Relaxed crystal structures

Na2BaSnS4 (I-42d), relaxed in r2SCAN:
{"group": "I-42d", "cell": {"a": 10.121, "c": 8.026}, "sites": [["Sn", "4a", 0, 0, 0], ["Ba", "4b", 0, 0, 0.5], ["Na", "8d", 0.7806, 0.25, 0.125], ["S", "16e", 0.1893, 0.0359, 0.1725]]}

Na2BaOsH6 (F-43m), relaxed in r2SCAN:
{"group": "F-43m", "cell": {"a": 7.885}, "sites": [["Na", "4a", 0, 0, 0], ["Ba", "4b", 0.5, 0.5, 0.5], ["Os", "4c", 0.25, 0.25, 0.25], ["Na", "4d", 0.75, 0.75, 0.75], ["H", "24g", 0.0311, 0.25, 0.25]]}

NaBaOsH7 (P1), relaxed in r2SCAN:
{"group": "P1", "cell": {"a": 5.688, "b": 5.711, "c": 5.544, "alpha": 61.48, "beta": 61.2, "gamma": 58.24}, "sites": [["Na", "1a", 0, 0, 0.027], ["Ba", "1a", 0.5104, 0.4932, 0.5119], ["Os", "1a", 0.2596, 0.2439, 0.2643], ["H", "1a", 0.1889, 0.2616, 0.5801], ["H", "1a", 0.5367, 0.9938, 0.3974], ["H", "1a", 0.4674, 0.0332, 0.0411], ["H", "1a", 0.0803, 0.4045, 0.0216], ["H", "1a", 0.9993, 0.5505, 0.3243], ["H", "1a", 0.4711, 0.4448, 0.0567], ["H", "1a", 0.0538, 0.0372, 0.4623]]}

NaBaOsH7 (C2221), relaxed in r2SCAN:
{"group": "C222_1", "cell": {"a": 7.837, "b": 8.304, "c": 7.816}, "sites": [["Na", "4b", 0, 0.2197, 0.25], ["Ba", "4b", 0, 0.7471, 0.25], ["Os", "4a", 0.2515, 0, 0], ["H", "4a", 0.0339, 0, 0], ["H", "8c", 0.0728, 0.4665, 0.3901], ["H", "8c", 0.205, 0.0059, 0.2103], ["H", "8c", 0.2456, 0.2065, 0.0063]]}

NaBaOsH7 (C2221), relaxed in PBEsol:
{"group": "C222_1", "cell": {"a": 7.702, "b": 8.277, "c": 7.732}, "sites": [["Na", "4b", 0, 0.2254, 0.25], ["Ba", "4b", 0, 0.7539, 0.25], ["Os", "4a", 0.2572, 0, 0], ["H", "4a", 0.0354, 0, 0], ["H", "8c", 0.0623, 0.4748, 0.3885], ["H", "8c", 0.2113, 0.0097, 0.2135], ["H", "8c", 0.2534, 0.2074, -0.0007]]}

Na2BaSrH6 (R3), relaxed in r2SCAN:
{"group": "R3", "cell": {"a": 6.119, "c": 14.485}, "sites": [["Ba", "3a", 0, 0, 0.267], ["Sr", "3a", 0, 0, 0.7835], ["Na", "3a", 0, 0, 0.0169], ["Na", "3a", 0, 0, 0.515], ["H", "9b", 0.4384, 0.0237, 0.2527], ["H", "9b", -0.0051, -0.4034, 0.761]]}

Na4Ba3SrH12 (Pm), relaxed in r2SCAN:
{"group": "Pm", "cell": {"a": 5.963, "b": 8.553, "c": 6.369, "beta": 89.87}, "sites": [["Na", "2c", 0, 0.2436, 0], ["Na", "2c", 0.5023, 0.2455, 0.4936], ["Ba", "1a", 0.0107, 0, 0.4394], ["Sr", "1a", 0.4859, 0, 0.9239], ["Ba", "1b", 0.5194, 0.5, 0.0548], ["Ba", "1b", 0.9857, 0.5, 0.5636], ["H", "1a", 0.5813, 0, 0.5508], ["H", "1a", 0.8813, 0, 0.0382], ["H", "1b", 0.0716, 0.5, -0.0252], ["H", "1b", 0.4263, 0.5, 0.4646], ["H", "2c", 0.2101, 0.1998, 0.7079], ["H", "2c", 0.312, 0.1901, 0.1866], ["H", "2c", 0.8083, 0.2946, 0.3025], ["H", "2c", 0.7041, 0.2911, 0.7944]]}

NaBaFeH7 (C2221), relaxed in r2SCAN:
{"group": "C222_1", "cell": {"a": 7.626, "b": 7.794, "c": 7.657}, "sites": [["Na", "4b", 0, 0.1993, 0.25], ["Ba", "4b", 0, 0.7314, 0.25], ["Fe", "4a", 0.246, 0, 0], ["H", "4a", 0.0388, 0, 0], ["H", "8c", 0.0862, 0.4251, 0.4307], ["H", "8c", 0.2239, -0.0005, 0.2039], ["H", "8c", 0.2206, 0.1992, 0.019]]}

NaBaFeH7 (Pmn21), relaxed in r2SCAN:
{"group": "Pmn2_1", "cell": {"a": 5.288, "b": 5.611, "c": 7.668}, "sites": [["Na", "2a", 0, 0.1752, 0], ["Ba", "2a", 0, 0.2795, 0.4882], ["Fe", "2a", 0, 0.7596, 0.7312], ["H", "2a", 0, 0.5175, 0.8108], ["H", "2a", 0, 0.7843, 0.5259], ["H", "2a", 0, 0.7884, 0.9342], ["H", "4b", 0.1982, 0.9699, 0.7371], ["H", "4b", 0.245, 0.6225, 0.6913]]}

NaBaFeH7 (Pmn21), relaxed in PBEsol:
{"group": "Pmn2_1", "cell": {"a": 5.233, "b": 5.559, "c": 7.612}, "sites": [["Na", "2a", 0, 0.1763, 0], ["Ba", "2a", 0, 0.2791, 0.4897], ["Fe", "2a", 0, 0.759, 0.7326], ["H", "2a", 0, 0.513, 0.8119], ["H", "2a", 0, 0.7844, 0.5266], ["H", "2a", 0, 0.7851, 0.9367], ["H", "4b", 0.1997, 0.9704, 0.7387], ["H", "4b", 0.2478, 0.6204, 0.693]]}

NaBaGaH6 (F-43m), relaxed in r2SCAN:
{"group": "F-43m", "cell": {"a": 7.674}, "sites": [["Na", "4a", 0, 0, 0], ["Ba", "4b", 0.5, 0.5, 0.5], ["Ga", "4c", 0.25, 0.25, 0.25], ["H", "24g", 0.0212, 0.25, 0.25]]}

NaBaPtH5 (Imm2), relaxed in PBEsol:
{"group": "Imm2", "cell": {"a": 5.577, "b": 5.18, "c": 7.941}, "sites": [["Pt", "2a", 0, 0, 0], ["Na", "2b", 0, 0.5, 0.2441], ["Ba", "2b", 0, 0.5, 0.7324], ["H", "2a", 0, 0, 0.2251], ["H", "8e", 0.2131, 0.2207, 0.9837]]}

NaBaPtH5 (Imm2), relaxed in r2SCAN:
{"group": "Imm2", "cell": {"a": 5.618, "b": 5.241, "c": 8.054}, "sites": [["Pt", "2a", 0, 0, 0], ["Na", "2b", 0, 0.5, 0.2459], ["Ba", "2b", 0, 0.5, 0.7345], ["H", "2a", 0, 0, 0.2242], ["H", "8e", 0.2104, 0.2178, 0.9852]]}
